Relaxed point defects in Ga2Ge2O7 (C2/c)

Each is one defect in a periodic cell, named by the atoms that it adds and removes. Nearby atoms may have rearranged, and its site needn't be the most stable one. Unless it was free, the lattice is the bulk crystal's, which may come from another functional.

O in place of one Ge atom (Ga16Ge15O57, charge +4, atomic moments summing to 3.4 μB), loosely relaxed in r2SCAN:
88
Lattice="3.5218 0 -9.2049 7.22 -7.9933 -0.0727 -7.22 -7.9933 0.0727" pbc="T T T"
Ga 9.362 -7.333 -9.058
Ga 5.64 -3.44 -9.078
Ga 2.081 -7.357 -8.982
Ga 5.844 -11.304 -8.852
Ga 2.264 -4.345 -8.805
O 4.738 -12.645 -8.503
O 8.151 -8.586 -8.521
O 4.277 -4.582 -8.365
O 0.435 -3.367 -8.394
O 0.823 -8.505 -8.348
O 0.18 -11.321 -8.155
O -3.304 -7.391 -8.198
O 3.903 -7.317 -8.204
O -2.111 -9.874 -7.995
O 1.662 -13.733 -7.936
O 5.178 -9.829 -7.862
O 1.718 -5.816 -7.797
Ge 8.227 -9.957 -7.465
Ge -2.504 -6.032 -7.39
Ge 0.925 -9.911 -7.333
Ge 4.62 -5.964 -7.288
O 6.319 -6.295 -7.129
O 2.614 -2.713 -7.138
O 2.554 -10.494 -6.941
O -0.934 -6.622 -6.896
Ge 4.206 -2.116 -6.558
Ge 0.699 -13.856 -6.432
Ge 4.132 -9.969 -6.403
Ge 0.618 -5.957 -6.416
O 3.729 -13.864 -5.983
O 7.317 -9.783 -5.96
O 0.027 -9.775 -5.801
O 3.699 -5.82 -5.79
O 8.626 -7.319 -5.74
O 5.003 -3.46 -5.702
O 0.67 -4.463 -5.569
O 4.907 -11.318 -5.514
O -2.906 -8.714 -5.498
O 4.341 -8.499 -5.538
O 1.307 -7.305 -5.483
O 0.81 -12.554 -5.287
Ga -0.485 -11.367 -4.771
Ga -4.068 -7.519 -4.834
Ga 3.08 -7.411 -4.837
Ga -0.458 -3.326 -4.76
Ga 4.343 -12.856 -4.58
Ga 7.615 -8.506 -4.563
Ga 0.27 -8.533 -4.377
Ga 4.042 -4.583 -4.412
O 6.4 -7.299 -3.942
O -5.08 -8.678 -3.655
O 2.125 -8.722 -3.686
O -0.949 -7.31 -3.688
O 2.802 -3.514 -3.65
O -1.457 -12.571 -3.505
O -1.357 -4.547 -3.498
O -0.238 -10.115 -3.355
O -3.282 -6.451 -3.443
O 3.531 -6.261 -3.368
O -0.168 -2.056 -3.433
O 2.899 -11.985 -3.16
Ge 6.292 -6.061 -2.765
Ge -4.335 -9.999 -2.729
Ge -0.744 -5.964 -2.586
O 4.5 -9.685 -2.516
O -2.762 -9.377 -2.276
O 0.938 -5.545 -2.349
Ge 2.903 -9.152 -2.186
O 1.774 -14.574 -2.15
O 3.145 -12.415 -2.034
Ge 6.161 -9.929 -1.987
Ge 2.538 -6.027 -1.929
Ge -1.185 -10.004 -1.845
O 0.66 -13.866 -1.672
O 5.333 -6.181 -1.275
O 1.97 -2.113 -1.267
O 6.808 -8.478 -1.198
O 1.942 -10.184 -1.122
O 2.531 -7.671 -1.125
O -4.84 -7.258 -1.115
O -0.444 -8.626 -0.958
O -1.522 -5.938 -1.001
O -1.077 -11.428 -0.863
O -0.676 -3.267 -0.906
O 3.115 -4.771 -0.848
Ga -5.964 -8.637 -0.17
Ga -2.306 -12.51 -0.095
Ga 1.194 -8.634 -0.037

O in place of one Ge atom (Ga16Ge15O57, charge -2), loosely relaxed in r2SCAN:
88
Lattice="3.5218 0 -9.2049 7.22 -7.9933 -0.0727 -7.22 -7.9933 0.0727" pbc="T T T"
Ga 5.849 -11.358 -9.137
Ga 9.411 -7.408 -9.072
Ga 2.095 -7.353 -8.976
Ga 5.72 -3.417 -9.044
O 8.242 -8.619 -8.38
O 4.644 -12.462 -8.324
O 0.847 -8.531 -8.317
O 4.576 -4.584 -8.253
O 0.27 -11.326 -8.227
O 3.85 -7.344 -8.197
O -3.299 -7.299 -8.126
O 1.526 -13.817 -8.024
O 5.269 -9.77 -8.031
O 1.521 -5.772 -7.964
O 0.291 -3.413 -8.036
O -2.076 -9.816 -7.943
Ge 4.647 -13.887 -7.344
Ge 1.037 -9.963 -7.346
Ge 4.665 -6.033 -7.308
Ge 1.055 -2.016 -7.271
O 2.687 -10.508 -7.092
O 6.288 -6.61 -6.949
O -0.986 -6.501 -6.795
O 2.646 -2.608 -6.815
Ge 4.297 -10.019 -6.551
Ge 7.895 -6.012 -6.538
Ge 4.247 -1.987 -6.479
Ge 0.66 -5.977 -6.419
O 3.599 -13.725 -5.923
O 0.168 -9.841 -5.797
O 7.357 -9.788 -5.835
O 3.767 -5.879 -5.78
O 5.059 -11.37 -5.673
O 4.355 -8.583 -5.59
O 1.435 -7.37 -5.583
O 8.683 -7.319 -5.623
O 4.992 -3.352 -5.595
O 0.709 -12.581 -5.494
O -2.863 -8.549 -5.472
O 0.771 -4.595 -5.384
Ga -0.479 -11.418 -4.785
Ga 3.17 -7.518 -4.719
Ga -0.431 -3.394 -4.734
Ga -3.953 -7.349 -4.635
Ga 7.674 -8.537 -4.451
Ga 4.042 -12.594 -4.407
Ga 4.003 -4.621 -4.403
Ga 0.525 -8.629 -4.338
O 2.794 -11.355 -3.986
O 6.301 -7.466 -3.898
O -0.787 -7.547 -3.742
O 2.809 -3.441 -3.704
O -1.443 -12.691 -3.589
O 2.235 -8.763 -3.561
O -5.015 -8.632 -3.564
O -1.427 -4.462 -3.49
O -0.194 -10.217 -3.368
O -3.103 -6.27 -3.406
O 3.358 -6.184 -3.367
O -0.088 -2.143 -3.322
Ge -1.121 -6.114 -2.828
Ge 6.496 -6.112 -2.832
Ge -4.318 -9.996 -2.678
O 1.077 -13.918 -2.617
Ge 2.962 -10.287 -2.615
O 4.53 -9.454 -2.382
O 0.654 -5.632 -2.359
O -2.717 -9.428 -2.254
Ge -1.106 -10.014 -1.859
Ge 2.285 -6.024 -1.93
Ge -1.082 -2.015 -1.838
O 3.485 -11.871 -1.356
O 1.74 -10.118 -1.297
O 5.605 -6.183 -1.297
O 1.526 -14.06 -1.198
O 2.004 -2.112 -1.213
O 6.871 -8.578 -1.098
O -1.704 -6.107 -1.136
O 3.121 -4.66 -1.058
O -4.835 -7.213 -0.991
O -1.081 -11.474 -0.928
O -0.463 -8.638 -0.938
O 2.527 -7.356 -0.834
O -0.903 -3.293 -0.678
Ga -2.267 -4.466 -0.251
Ga -2.333 -12.597 -0.24
Ga 1.311 -8.551 -0.219
Ga -5.85 -8.524 -0.123

O in place of one Ge atom (Ga16Ge15O57, charge -4), loosely relaxed in r2SCAN:
88
Lattice="3.5218 0 -9.2049 7.22 -7.9933 -0.0727 -7.22 -7.9933 0.0727" pbc="T T T"
Ga 5.807 -11.406 -9.142
Ga 9.234 -7.435 -9.073
Ga 5.685 -3.261 -9.086
Ga 2.118 -7.343 -8.967
O -1.276 -6.865 -8.808
O 8.012 -8.576 -8.355
O 4.621 -12.466 -8.311
O 0.27 -11.238 -8.297
O 3.909 -7.238 -8.308
O 3.653 -15.352 -8.157
O 0.974 -8.503 -8.184
O 4.637 -4.465 -8.174
O 5.249 -9.759 -8.071
O 1.396 -13.802 -8.036
O -2.1 -9.738 -8.047
O 0.276 -3.377 -8.041
O 1.529 -5.756 -7.939
Ge -2.348 -6.08 -7.527
Ge 1.065 -9.984 -7.308
Ge 8.199 -9.95 -7.305
Ge 4.671 -5.97 -7.328
O 2.689 -10.595 -7.025
O 6.249 -6.587 -6.864
O 2.636 -2.424 -6.868
Ge 4.299 -10.009 -6.583
Ge -2.947 -9.871 -6.511
Ge 0.648 -13.966 -6.44
O -1.013 -6.039 -6.267
Ge 0.715 -5.843 -6.345
O 3.684 -13.756 -6.092
O 0.131 -9.814 -5.799
O 7.378 -9.678 -5.755
O 4.269 -8.495 -5.753
O 3.705 -5.843 -5.836
O 0.64 -12.449 -5.624
O 5.136 -11.249 -5.649
O -2.617 -8.432 -5.628
O 1.398 -7.278 -5.475
O 4.896 -3.233 -5.544
O 1.46 -15.172 -5.426
O 1.02 -4.4 -5.394
Ga -0.563 -11.404 -4.795
Ga -3.833 -7.32 -4.839
Ga 3.15 -7.54 -4.716
Ga -0.327 -3.332 -4.722
Ga 4.161 -12.639 -4.631
Ga 3.939 -4.604 -4.469
Ga 0.538 -8.649 -4.337
Ga 7.8 -8.418 -4.227
O 2.826 -11.532 -4.011
O -4.761 -8.887 -3.968
O 6.202 -7.505 -3.915
O -1.5 -12.732 -3.656
O 2.277 -8.898 -3.654
O -1.36 -4.485 -3.584
O -0.72 -7.713 -3.464
O -3.008 -6.302 -3.521
O 2.836 -3.595 -3.464
O -0.136 -10.293 -3.356
O 3.343 -6.202 -3.396
O 0.01 -2.129 -3.252
Ge -1.155 -6.137 -2.866
Ge 6.296 -6.17 -2.809
Ge 2.975 -10.438 -2.657
Ge -4.243 -10.002 -2.719
O 4.536 -9.602 -2.46
O 1.348 -15.381 -2.373
O 0.631 -5.612 -2.403
O 0.779 -14.024 -2.164
O -2.652 -9.456 -2.236
Ge 2.265 -5.968 -1.967
Ge -1.051 -10.061 -1.85
Ge -1.076 -2.07 -1.827
O 3.438 -11.974 -1.342
O 1.77 -10.146 -1.336
O 5.311 -6.232 -1.321
O 2.052 -1.906 -1.277
O -1.732 -6.15 -1.156
O -1.1 -11.583 -1.011
O 6.714 -8.634 -1.026
O 3.021 -4.625 -1.009
O 2.53 -7.355 -0.937
O -0.445 -8.746 -0.83
O -0.905 -3.406 -0.73
Ga 1.358 -8.549 -0.264
Ga -5.86 -8.194 -0.313
Ga -2.411 -12.591 -0.239
Ga -2.303 -4.508 -0.236

O in place of one Ge atom (Ga16Ge15O57, charge +1, atomic moments summing to 0.9 μB), loosely relaxed in r2SCAN:
88
Lattice="3.5218 0 -9.2049 7.22 -7.9933 -0.0727 -7.22 -7.9933 0.0727" pbc="T T T"
Ga 9.357 -7.462 -9.071
Ga 5.749 -3.37 -9.082
Ga 5.735 -11.434 -9.017
Ga 2.177 -7.466 -8.976
O 8.12 -8.615 -8.432
O 4.601 -4.614 -8.425
O 4.487 -12.475 -8.254
O 0.348 -11.296 -8.326
O 0.854 -8.501 -8.29
O 0.292 -3.404 -8.28
O 3.923 -7.389 -8.216
O -3.306 -7.289 -8.2
O 1.552 -13.858 -7.965
O -2.016 -9.765 -7.971
O 5.281 -9.815 -7.962
O 1.605 -5.847 -7.956
Ge 1.041 -9.947 -7.358
Ge 4.671 -5.996 -7.382
Ge 1.006 -2.025 -7.352
Ge 4.609 -13.926 -7.324
O 2.688 -10.457 -7.062
O 2.65 -2.567 -7.052
O 6.258 -6.582 -6.9
O -1.013 -6.512 -6.787
Ge 4.22 -1.952 -6.56
Ge 4.284 -9.983 -6.483
Ge 0.63 -5.968 -6.479
Ge 7.882 -6.043 -6.488
O 3.628 -13.777 -5.861
O 0.102 -9.841 -5.854
O 7.371 -9.815 -5.875
O 3.68 -5.843 -5.906
O 4.952 -3.372 -5.759
O 8.691 -7.407 -5.687
O 5.006 -11.353 -5.61
O 1.355 -7.34 -5.587
O 0.725 -12.581 -5.483
O 0.772 -4.524 -5.542
O -2.887 -8.61 -5.401
O 4.352 -8.592 -5.448
Ga -0.546 -11.442 -4.886
Ga 3.115 -7.418 -4.83
Ga -0.451 -3.408 -4.778
Ga -4.013 -7.378 -4.647
Ga 3.889 -4.557 -4.557
Ga 4.016 -12.607 -4.378
Ga 0.409 -8.591 -4.448
Ga 7.715 -8.558 -4.449
O 2.717 -3.358 -3.867
O 2.817 -11.397 -3.753
O -1.62 -12.568 -3.654
O 6.81 -7.131 -3.714
O 2.128 -8.633 -3.606
O -1.4 -4.65 -3.613
O -0.134 -10.244 -3.451
O -5.008 -8.593 -3.453
O -0.844 -7.63 -3.541
O 3.414 -6.157 -3.451
O -0.196 -2.105 -3.392
O -3.454 -6.228 -3.32
Ge 2.914 -9.995 -2.759
Ge -0.792 -6.081 -2.753
Ge 2.896 -2.045 -2.765
Ge -0.885 -13.828 -2.649
O 0.86 -5.502 -2.483
O 4.507 -9.365 -2.346
Ge -1.018 -10.026 -1.966
O -2.723 -9.739 -2.002
Ge 2.437 -6.025 -1.959
Ge 6.1 -9.987 -1.943
O 0.146 -12.574 -1.703
O -4.715 -6.052 -1.39
O 5.363 -6.266 -1.295
O 1.947 -2.091 -1.254
O 2.003 -10.201 -1.229
O -1.551 -6.21 -1.154
O -0.911 -11.714 -1.121
O 6.865 -8.62 -1.073
O 3.175 -4.608 -1.12
O 2.553 -7.388 -0.901
O -1.051 -3.438 -0.928
O -0.367 -8.859 -0.836
O -4.07 -4.91 -0.839
O -4.445 -7.158 -0.578
Ga -2.377 -12.699 -0.16
Ga 1.433 -8.604 -0.165
Ga -5.828 -8.496 -0.156
Ga -2.17 -4.649 -0.173

O in place of one Ge atom (Ga16Ge15O57, charge +3, atomic moments summing to 0.8 μB), loosely relaxed in r2SCAN:
88
Lattice="3.5218 0 -9.2049 7.22 -7.9933 -0.0727 -7.22 -7.9933 0.0727" pbc="T T T"
Ga 9.39 -7.36 -9.066
Ga 5.635 -3.442 -9.06
Ga 2.069 -7.393 -8.995
Ga 5.89 -11.311 -8.862
Ga 2.216 -4.432 -8.914
O 4.766 -12.622 -8.502
O 8.174 -8.621 -8.548
O 0.786 -8.518 -8.369
O 4.25 -4.58 -8.384
O 0.479 -3.388 -8.372
O 0.184 -11.337 -8.162
O -3.28 -7.372 -8.213
O 3.893 -7.324 -8.212
O 1.638 -13.77 -7.96
O -2.093 -9.865 -7.973
O 5.195 -9.838 -7.857
O 1.715 -5.844 -7.809
Ge 8.257 -9.963 -7.443
Ge -2.492 -6.012 -7.386
Ge 0.916 -9.922 -7.346
Ge 4.605 -5.959 -7.31
O 6.303 -6.285 -7.129
O 2.564 -10.452 -6.982
O 2.637 -2.634 -7.007
O -0.918 -6.629 -6.927
Ge 4.234 -2.017 -6.512
Ge 0.704 -13.893 -6.441
Ge 4.142 -9.964 -6.407
Ge 0.621 -5.972 -6.416
O 3.706 -13.822 -6.04
O 7.274 -9.818 -5.974
O 0.046 -9.793 -5.798
O 8.612 -7.365 -5.765
O 3.699 -5.808 -5.804
O 4.991 -3.395 -5.658
O 4.365 -8.476 -5.57
O 4.836 -11.306 -5.461
O -2.85 -8.584 -5.503
O 1.331 -7.329 -5.51
O 0.662 -4.488 -5.547
O 0.819 -12.554 -5.341
Ga 3.096 -7.417 -4.851
Ga -0.475 -11.394 -4.775
Ga -4.073 -7.46 -4.766
Ga -0.526 -3.376 -4.767
Ga 7.626 -8.557 -4.576
Ga 4.165 -12.843 -4.534
Ga 0.336 -8.576 -4.366
Ga 4.054 -4.591 -4.422
O 6.431 -7.36 -3.891
O 2.161 -0.803 -3.802
O 2.174 -8.766 -3.72
O -1.441 -12.622 -3.552
O -0.844 -7.446 -3.574
O -1.417 -4.631 -3.557
O -3.703 -6.235 -3.468
O 2.827 -3.616 -3.531
O 3.5 -6.27 -3.379
O -0.17 -2.112 -3.44
O -0.188 -10.175 -3.342
O 2.931 -11.778 -2.952
Ge 6.37 -6.063 -2.767
Ge 2.894 -2.049 -2.792
Ge -0.758 -6.002 -2.634
O 4.549 -9.531 -2.518
O -2.75 -9.393 -2.308
O 0.882 -5.44 -2.308
O 1.638 -14.787 -2.171
Ge 2.924 -9.108 -2.182
Ge 6.186 -9.894 -1.988
Ge 2.484 -5.971 -1.97
O 0.805 -13.661 -1.909
O 3.167 -12.382 -1.902
Ge -1.176 -10.023 -1.866
O 5.391 -6.196 -1.289
O 6.877 -8.473 -1.194
O 2.472 -7.63 -1.171
O 1.993 -2.122 -1.248
O 1.986 -10.133 -1.091
O -4.885 -7.13 -1.009
O -1.525 -5.97 -1.025
O -1.098 -11.459 -0.897
O -0.456 -8.679 -0.916
O -0.716 -3.233 -0.887
O 3.105 -4.797 -0.827
Ga -5.884 -8.613 -0.157
Ga -2.312 -12.547 -0.118
Ga 1.2 -8.644 -0.029

O in place of one Ge atom (Ga16Ge15O57, charge -1, atomic moments summing to 0.9 μB), loosely relaxed in r2SCAN:
88
Lattice="3.5218 0 -9.2049 7.22 -7.9933 -0.0727 -7.22 -7.9933 0.0727" pbc="T T T"
Ga 5.836 -11.352 -9.102
Ga 9.399 -7.407 -9.056
Ga 2.119 -7.362 -8.976
Ga 5.745 -3.418 -9.031
O 4.637 -12.52 -8.386
O 8.246 -8.618 -8.364
O 0.853 -8.541 -8.36
O 4.599 -4.587 -8.268
O 0.283 -11.326 -8.205
O -3.275 -7.295 -8.167
O 3.863 -7.346 -8.189
O 0.287 -3.409 -8.053
O 1.543 -13.818 -8.004
O 5.245 -9.773 -8.02
O 1.534 -5.78 -7.975
O -2.067 -9.822 -7.927
Ge 4.659 -13.895 -7.336
Ge 1.039 -9.944 -7.346
Ge 4.671 -6.025 -7.309
Ge 1.063 -2.024 -7.272
O 2.68 -10.498 -7.067
O 6.285 -6.625 -6.94
O -0.967 -6.516 -6.832
O 2.65 -2.62 -6.813
Ge 4.288 -10.004 -6.528
Ge 7.885 -6.014 -6.53
Ge 4.246 -1.989 -6.468
Ge 0.664 -5.968 -6.431
O 3.62 -13.725 -5.918
O 0.149 -9.826 -5.808
O 7.355 -9.801 -5.84
O 3.755 -5.856 -5.793
O 5.044 -11.366 -5.666
O 1.435 -7.367 -5.6
O 8.672 -7.323 -5.618
O 5 -3.341 -5.58
O 0.703 -12.59 -5.477
O 4.352 -8.589 -5.539
O -2.872 -8.535 -5.481
O 0.769 -4.598 -5.383
Ga -0.466 -11.402 -4.787
Ga 3.16 -7.495 -4.729
Ga -0.446 -3.4 -4.741
Ga -3.976 -7.36 -4.636
Ga 7.669 -8.553 -4.46
Ga 4.02 -12.596 -4.392
Ga 0.498 -8.606 -4.369
Ga 4.002 -4.609 -4.411
O 2.741 -11.372 -3.962
O 6.3 -7.469 -3.893
O -0.797 -7.491 -3.776
O 2.804 -3.448 -3.692
O -1.442 -12.669 -3.571
O 2.212 -8.737 -3.569
O -5.029 -8.644 -3.559
O -1.438 -4.485 -3.501
O -0.183 -10.19 -3.37
O -3.201 -6.26 -3.387
O 3.396 -6.184 -3.363
O -0.113 -2.149 -3.326
Ge -1.012 -6.082 -2.798
Ge 6.432 -6.112 -2.837
Ge 2.915 -10.227 -2.659
Ge -4.31 -9.998 -2.677
O 1.071 -13.96 -2.633
O 4.503 -9.496 -2.346
O -2.711 -9.409 -2.266
O 0.713 -5.598 -2.343
Ge -1.104 -9.998 -1.859
Ge 2.345 -6.013 -1.911
Ge -1.099 -2.036 -1.841
O 1.558 -14.075 -1.294
O 3.429 -12.022 -1.312
O 1.786 -10.112 -1.275
O 5.618 -6.168 -1.273
O -1.69 -6.128 -1.152
O 2.018 -2.089 -1.2
O 6.85 -8.584 -1.111
O -4.897 -7.197 -1.076
O 3.161 -4.637 -1.056
O -0.431 -8.618 -0.961
O -1.061 -11.452 -0.919
O 2.559 -7.351 -0.822
O -0.911 -3.312 -0.681
Ga -2.3 -12.569 -0.199
Ga 1.331 -8.543 -0.213
Ga -2.259 -4.499 -0.246
Ga -5.893 -8.574 -0.108

O in place of one Ge atom (Ga16Ge15O57, charge -3, atomic moments summing to 0.9 μB), loosely relaxed in r2SCAN:
88
Lattice="3.5218 0 -9.2049 7.22 -7.9933 -0.0727 -7.22 -7.9933 0.0727" pbc="T T T"
Ga 5.776 -11.435 -9.18
Ga 9.292 -7.463 -9.069
Ga 5.715 -3.361 -9.072
Ga 2.097 -7.372 -8.981
O -1.399 -6.92 -8.901
O 8.057 -8.667 -8.483
O 4.581 -12.536 -8.39
O 4.617 -4.601 -8.308
O 0.275 -11.314 -8.243
O 0.902 -8.54 -8.249
O 3.863 -7.335 -8.226
O 1.404 -13.839 -8.057
O 5.25 -9.789 -8.061
O 0.236 -3.455 -8.067
O 1.499 -5.793 -7.974
O -2.068 -9.842 -7.934
O -3.588 -7.509 -7.896
Ge -2.402 -6.104 -7.528
Ge 8.199 -10.021 -7.407
Ge 1.059 -9.988 -7.322
Ge 4.651 -6.024 -7.323
O 2.699 -10.536 -7.024
O 6.244 -6.616 -6.864
O 2.611 -2.547 -6.928
Ge 4.321 -10.004 -6.553
Ge 7.866 -6 -6.536
Ge 4.21 -1.987 -6.517
Ge 0.697 -5.927 -6.384
O -1.029 -6.209 -6.338
O 3.679 -13.762 -6.082
O 0.135 -9.854 -5.804
O 7.392 -9.761 -5.84
O 3.694 -5.876 -5.828
O 5.157 -11.316 -5.711
O 8.696 -7.301 -5.655
O 4.925 -3.391 -5.663
O 4.372 -8.548 -5.611
O 0.665 -12.563 -5.503
O 1.411 -7.358 -5.534
O -2.789 -8.665 -5.366
O 0.986 -4.505 -5.404
Ga -0.566 -11.427 -4.819
Ga -3.873 -7.306 -4.818
Ga 3.149 -7.544 -4.72
Ga -0.33 -3.405 -4.746
Ga 4.155 -12.63 -4.617
Ga 3.879 -4.599 -4.466
Ga 7.744 -8.516 -4.443
Ga 0.544 -8.677 -4.337
O 2.883 -11.44 -4.045
O 6.451 -7.395 -3.808
O 2.796 -3.365 -3.688
O -1.575 -12.673 -3.639
O 2.274 -8.861 -3.615
O -4.946 -8.548 -3.583
O -1.363 -4.487 -3.579
O -0.708 -7.699 -3.495
O -3.003 -6.29 -3.532
O -0.182 -10.288 -3.378
O 3.302 -6.17 -3.4
O -0.031 -2.126 -3.328
Ge -1.147 -6.139 -2.872
Ge 6.393 -6 -2.797
Ge -4.292 -9.914 -2.675
Ge 3.011 -10.4 -2.643
O 4.558 -9.521 -2.421
O 0.629 -5.581 -2.402
O 0.825 -13.307 -2.322
O -2.696 -9.395 -2.193
O 1.639 -14.399 -2.138
Ge -1.089 -10.027 -1.874
Ge 2.245 -5.984 -1.948
Ge -1.045 -2.025 -1.85
O 3.448 -11.951 -1.385
O 1.782 -10.132 -1.334
O 5.47 -6.22 -1.301
O -1.721 -6.149 -1.164
O 2.031 -1.974 -1.202
O 6.86 -8.585 -1.082
O 3.084 -4.603 -1.105
O -1.121 -11.534 -1.009
O -0.448 -8.726 -0.86
O 2.506 -7.325 -0.866
O -0.917 -3.339 -0.72
Ga -2.293 -4.508 -0.28
Ga -2.378 -12.599 -0.246
Ga 1.343 -8.57 -0.245
Ga -5.873 -8.436 -0.015

Ga in place of one O atom (Ga17Ge16O55, charge +1), loosely relaxed in r2SCAN:
88
Lattice="3.5218 0 -9.2049 7.22 -7.9933 -0.0727 -7.22 -7.9933 0.0727" pbc="T T T"
Ga 5.982 -11.162 -9.138
Ga 9.318 -7.528 -9.09
Ga 2.124 -7.465 -8.985
Ga 5.721 -3.383 -9.026
O 8.096 -8.706 -8.491
O 4.533 -4.598 -8.406
O 0.903 -8.62 -8.289
O 0.261 -11.416 -8.152
O 3.856 -7.349 -8.187
O 0.37 -3.398 -8.149
O 1.483 -13.904 -7.974
O -3.468 -7.595 -7.988
O 1.51 -5.871 -7.993
O -1.973 -9.814 -7.885
O 5.356 -9.622 -7.946
Ge 4.365 -13.983 -7.445
Ge 4.628 -5.97 -7.363
Ge 1.086 -10.048 -7.336
Ge 1.08 -2.007 -7.278
O 2.773 -10.609 -7.209
O -1.159 -6.415 -6.975
O 6.206 -6.58 -6.884
O 2.699 -2.55 -6.879
Ge 4.291 -9.921 -6.551
Ge 7.841 -6.091 -6.482
Ge 0.48 -5.977 -6.538
Ge -2.917 -9.973 -6.378
O 7.328 -9.856 -5.87
O 3.675 -5.78 -5.87
O 3.621 -13.85 -5.808
O 0.275 -9.928 -5.753
O 4.962 -11.364 -5.725
O 8.648 -7.505 -5.749
O 1.249 -7.338 -5.651
O 5.083 -3.388 -5.644
O 0.672 -4.624 -5.475
O 0.788 -12.713 -5.36
O 4.172 -8.618 -5.432
O -2.815 -8.65 -5.268
Ga 3.005 -7.324 -4.889
Ga -0.406 -11.476 -4.754
Ga -0.53 -3.456 -4.8
Ga -4.077 -7.453 -4.722
Ga 3.909 -12.54 -4.48
Ga 7.689 -8.653 -4.453
Ga 4.044 -4.565 -4.459
Ga 0.367 -8.582 -4.412
O 2.763 -11.287 -3.814
O 6.6 -7.325 -3.842
O 2.824 -3.383 -3.813
O 2.088 -8.496 -3.599
O -0.878 -7.51 -3.637
O -1.571 -4.665 -3.613
O -1.442 -12.634 -3.513
O -5.038 -8.635 -3.467
O 3.42 -6.14 -3.443
O -0.136 -2.235 -3.388
O -0.164 -10.223 -3.326
O -3.968 -6.131 -3.349
Ge 2.982 -9.851 -2.862
Ge -0.777 -6.022 -2.763
Ge -0.735 -14.025 -2.654
Ge 2.887 -2.057 -2.71
O 4.618 -9.332 -2.511
O 0.827 -5.365 -2.474
O -2.731 -9.586 -2.057
Ge 2.413 -5.923 -1.993
Ge -1.072 -2.014 -1.89
O 0.792 -13.423 -1.84
Ge -1.079 -10.07 -1.82
Ge -4.676 -5.986 -1.747
O 2.198 -9.888 -1.275
O 5.483 -6.234 -1.264
O -1.612 -6.214 -1.202
O 3.164 -4.52 -1.156
O 1.909 -2.149 -1.221
O 3.385 -12.569 -1.147
O 6.879 -8.599 -1.14
O -0.35 -8.772 -0.873
O -1.058 -11.579 -0.793
O 2.531 -7.161 -0.796
O -0.992 -3.385 -0.846
O -4.653 -7.34 -0.676
Ga -2.462 -12.704 -0.158
Ga 1.431 -8.461 -0.181
Ga -2.159 -4.603 -0.175
Ga -5.864 -8.57 -0.081
Ga 0.524 -12.339 -0.043

Ga in place of one O atom (Ga17Ge16O55, charge +3), loosely relaxed in r2SCAN:
88
Lattice="3.5218 0 -9.2049 7.22 -7.9933 -0.0727 -7.22 -7.9933 0.0727" pbc="T T T"
Ga 5.757 -11.364 -9.157
Ga 2.176 -7.423 -9.029
Ga 5.819 -3.354 -9.018
O 4.58 -12.601 -8.491
O 1.011 -8.596 -8.298
O 8.553 -8.465 -8.267
O 3.986 -7.233 -8.333
O 0.302 -3.25 -8.341
O 0.33 -11.376 -8.12
O 5.222 -9.781 -8.064
O 4.595 -4.346 -8.107
O 1.622 -5.815 -7.998
O -2.008 -9.745 -7.919
Ga 3.033 -15.334 -7.842
O 1.771 -13.78 -7.805
Ge 4.701 -5.902 -7.376
Ge 1.093 -9.993 -7.284
Ge 1.068 -2.015 -7.329
O 6.343 -6.502 -7.148
O 2.599 -2.777 -6.956
Ge 4.944 -13.189 -6.907
O 2.71 -10.621 -6.919
O -0.928 -6.304 -6.754
Ge 4.306 -10.016 -6.554
Ge 4.162 -2.055 -6.607
Ge 0.624 -13.859 -6.42
Ge 0.788 -5.981 -6.44
O -3.468 -8.379 -6.047
O 5.173 -11.557 -5.917
O 7.326 -9.808 -5.928
O 0.145 -9.792 -5.787
O 3.84 -5.838 -5.816
O 3.722 -13.732 -5.741
O 1.505 -7.386 -5.63
O 8.533 -7.247 -5.587
O 0.682 -12.512 -5.357
O 4.449 -8.715 -5.427
O 0.933 -4.58 -5.428
O -2.332 -11.096 -5.327
Ga 3.255 -7.437 -4.847
Ga -0.347 -3.482 -4.813
Ga -0.523 -11.323 -4.721
Ga -4.182 -7.427 -4.649
Ga 7.546 -8.537 -4.508
Ga 0.476 -8.566 -4.394
Ga 3.965 -4.535 -4.409
Ga 4.027 -12.684 -4.19
O 3.064 -11.215 -3.908
O -0.812 -7.403 -3.841
O 6.317 -7.419 -3.758
O -1.508 -12.583 -3.555
O -5.109 -8.733 -3.599
O 2.223 -8.566 -3.586
O -1.382 -4.684 -3.595
O 2.697 -3.576 -3.519
O -0.245 -2.197 -3.476
O 3.461 -6.19 -3.413
O -0.122 -10.134 -3.323
O -3.851 -6.233 -3.242
Ge 2.921 -9.954 -2.755
Ge 6.449 -5.977 -2.796
Ge -0.724 -6.115 -2.689
Ge 2.845 -2.053 -2.692
O -2.729 -9.468 -2.359
O 0.835 -13.418 -2.277
O 4.535 -9.484 -2.049
O 0.859 -5.796 -1.98
Ge 2.583 -5.995 -1.899
Ge -0.954 -2.198 -1.876
Ge 2.407 -14.034 -1.802
Ge -1.13 -10.029 -1.85
O 1.932 -10.118 -1.303
O -1.769 -6.245 -1.255
O 5.453 -6.245 -1.302
O 6.73 -8.685 -1.156
O 1.848 -2.159 -1.22
O 3.228 -12.6 -1.116
O -0.356 -8.63 -1.019
O -1.041 -11.444 -0.855
Ga 4.814 -7.963 -0.872
O 2.892 -7.512 -0.921
O 3.241 -4.706 -0.891
O -0.921 -3.617 -0.926
O -4.69 -7.464 -0.777
Ga 1.384 -8.519 -0.242
Ga -2.259 -4.624 -0.206
Ga -2.179 -12.63 -0.075
Ga -6.014 -8.478 -0.067
